Relaxed crystal structures

FeCoAl3 (P4/mmm), relaxed in r2SCAN:
{"group": "P4/mmm", "cell": {"a": 4.042, "c": 8.468}, "sites": [["Fe", "1a", 0, 0, 0], ["Fe", "1c", 0.5, 0.5, 0], ["Co", "2g", 0, 0, 0.3445], ["Al", "2e", 0, 0.5, 0.5], ["Al", "4i", 0, 0.5, 0.1847]]}

FeCoAl3 (I4mm), relaxed in r2SCAN:
{"group": "I4mm", "cell": {"a": 2.923, "c": 14.159}, "sites": [["Al", "2a", 0, 0, 0], ["Fe", "2a", 0, 0, 0.5997], ["Co", "2a", 0, 0, 0.3968], ["Al", "2a", 0, 0, 0.1855], ["Al", "2a", 0, 0, 0.8082]]}

FeCoAl3 (P4mm), relaxed in r2SCAN:
{"group": "P4mm", "cell": {"a": 2.922, "c": 14.141}, "sites": [["Fe", "1a", 0, 0, 0], ["Al", "1b", 0.5, 0.5, 0.0941], ["Al", "1a", 0, 0, 0.2151], ["Fe", "1b", 0.5, 0.5, 0.301], ["Al", "1a", 0, 0, 0.4011], ["Co", "1b", 0.5, 0.5, 0.5013], ["Al", "1a", 0, 0, 0.5971], ["Co", "1b", 0.5, 0.5, 0.6997], ["Al", "1a", 0, 0, 0.7876], ["Al", "1b", 0.5, 0.5, 0.9098]]}

FeCoAl3 (P4mm), relaxed in r2SCAN:
{"group": "P4mm", "cell": {"a": 2.919, "c": 56.588}, "sites": [["Fe", "1a", 0, 0, 0], ["Fe", "1b", 0.5, 0.5, 0.0761], ["Fe", "1a", 0, 0, 0.1522], ["Fe", "1b", 0.5, 0.5, 0.2284], ["Fe", "1a", 0, 0, 0.3046], ["Fe", "1b", 0.5, 0.5, 0.3807], ["Fe", "1a", 0, 0, 0.4568], ["Fe", "1b", 0.5, 0.5, 0.5322], ["Al", "1b", 0.5, 0.5, 0.977], ["Al", "1b", 0.5, 0.5, 0.023], ["Al", "1a", 0, 0, 0.0532], ["Al", "1a", 0, 0, 0.0992], ["Al", "1b", 0.5, 0.5, 0.1293], ["Al", "1b", 0.5, 0.5, 0.1754], ["Al", "1a", 0, 0, 0.2055], ["Al", "1a", 0, 0, 0.2515], ["Al", "1b", 0.5, 0.5, 0.2817], ["Al", "1b", 0.5, 0.5, 0.3277], ["Al", "1a", 0, 0, 0.3579], ["Al", "1a", 0, 0, 0.4039], ["Al", "1b", 0.5, 0.5, 0.4342], ["Al", "1b", 0.5, 0.5, 0.4802], ["Al", "1a", 0, 0, 0.5106], ["Al", "1a", 0, 0, 0.5572], ["Al", "1a", 0, 0, 0.6065], ["Al", "1a", 0, 0, 0.6553], ["Al", "1a", 0, 0, 0.7042], ["Al", "1a", 0, 0, 0.7529], ["Al", "1a", 0, 0, 0.8017], ["Al", "1a", 0, 0, 0.8505], ["Al", "1a", 0, 0, 0.899], ["Al", "1a", 0, 0, 0.9466], ["Co", "1b", 0.5, 0.5, 0.5822], ["Co", "1b", 0.5, 0.5, 0.631], ["Co", "1b", 0.5, 0.5, 0.6798], ["Co", "1b", 0.5, 0.5, 0.7286], ["Co", "1b", 0.5, 0.5, 0.7773], ["Co", "1b", 0.5, 0.5, 0.8262], ["Co", "1b", 0.5, 0.5, 0.875], ["Co", "1b", 0.5, 0.5, 0.9248]]}

FeCoAl3 (P2/m), relaxed in r2SCAN:
{"group": "P2/m", "cell": {"a": 6.44, "b": 2.839, "c": 6.881, "beta": 94.87}, "sites": [["Al", "1a", 0, 0, 0], ["Fe", "2m", 0.3622, 0, 0.1933], ["Co", "2m", 0.793, 0, 0.3926], ["Al", "1h", 0.5, 0.5, 0.5], ["Al", "2n", 0.0939, 0.5, 0.3342], ["Al", "2n", 0.6663, 0.5, 0.1223]]}

FeCoAl3 (R3m), relaxed in r2SCAN:
{"group": "R3m", "cell": {"a": 4.117, "c": 12.848}, "sites": [["Fe", "3a", 0, 0, 0], ["Co", "3a", 0, 0, 0.1849], ["Al", "3a", 0, 0, 0.3763], ["Al", "3a", 0, 0, 0.5922], ["Al", "3a", 0, 0, 0.8063]]}

FeCoAl3 (P4/mmm), relaxed in r2SCAN:
{"group": "P4/mmm", "cell": {"a": 2.928, "c": 14.134}, "sites": [["Al", "1a", 0, 0, 0], ["Fe", "2h", 0.5, 0.5, 0.1024], ["Al", "2g", 0, 0, 0.1868], ["Al", "2h", 0.5, 0.5, 0.3092], ["Co", "2g", 0, 0, 0.3995], ["Al", "1d", 0.5, 0.5, 0.5]]}

FeCoAl3 (P4mm), relaxed in r2SCAN:
{"group": "P4mm", "cell": {"a": 2.962, "c": 14.045}, "sites": [["Co", "1a", 0, 0, 0], ["Al", "1b", 0.5, 0.5, 0.092], ["Al", "1a", 0, 0, 0.2114], ["Co", "1b", 0.5, 0.5, 0.2975], ["Al", "1a", 0, 0, 0.4009], ["Fe", "1b", 0.5, 0.5, 0.4997], ["Al", "1a", 0, 0, 0.6005], ["Fe", "1b", 0.5, 0.5, 0.7015], ["Al", "1a", 0, 0, 0.7859], ["Al", "1b", 0.5, 0.5, 0.9049]]}

FeCoAl3 (Cmmm), relaxed in r2SCAN:
{"group": "Cmmm", "cell": {"a": 5.792, "b": 28.345, "c": 2.94}, "sites": [["Fe", "4g", 0.25, 0, 0], ["Fe", "4j", 0, 0.1502, 0.5], ["Co", "4j", 0, 0.2508, 0.5], ["Co", "4j", 0, 0.3495, 0.5], ["Al", "4j", 0, 0.0461, 0.5], ["Al", "4j", 0, 0.4542, 0.5], ["Al", "8p", 0.2469, 0.2011, 0], ["Al", "8p", 0.2489, 0.1066, 0]]}

FeCoAl3 (C2/m), relaxed in r2SCAN:
{"group": "C2/m", "cell": {"a": 14.486, "b": 2.941, "c": 5.784, "beta": 101.51}, "sites": [["Al", "2a", 0, 0, 0], ["Al", "2c", 0, 0, 0.5], ["Fe", "4i", 0.6008, 0, 0.3005], ["Co", "4i", 0.6018, 0, 0.8008], ["Al", "4i", 0.1886, 0, 0.0959], ["Al", "4i", 0.1891, 0, 0.5929]]}
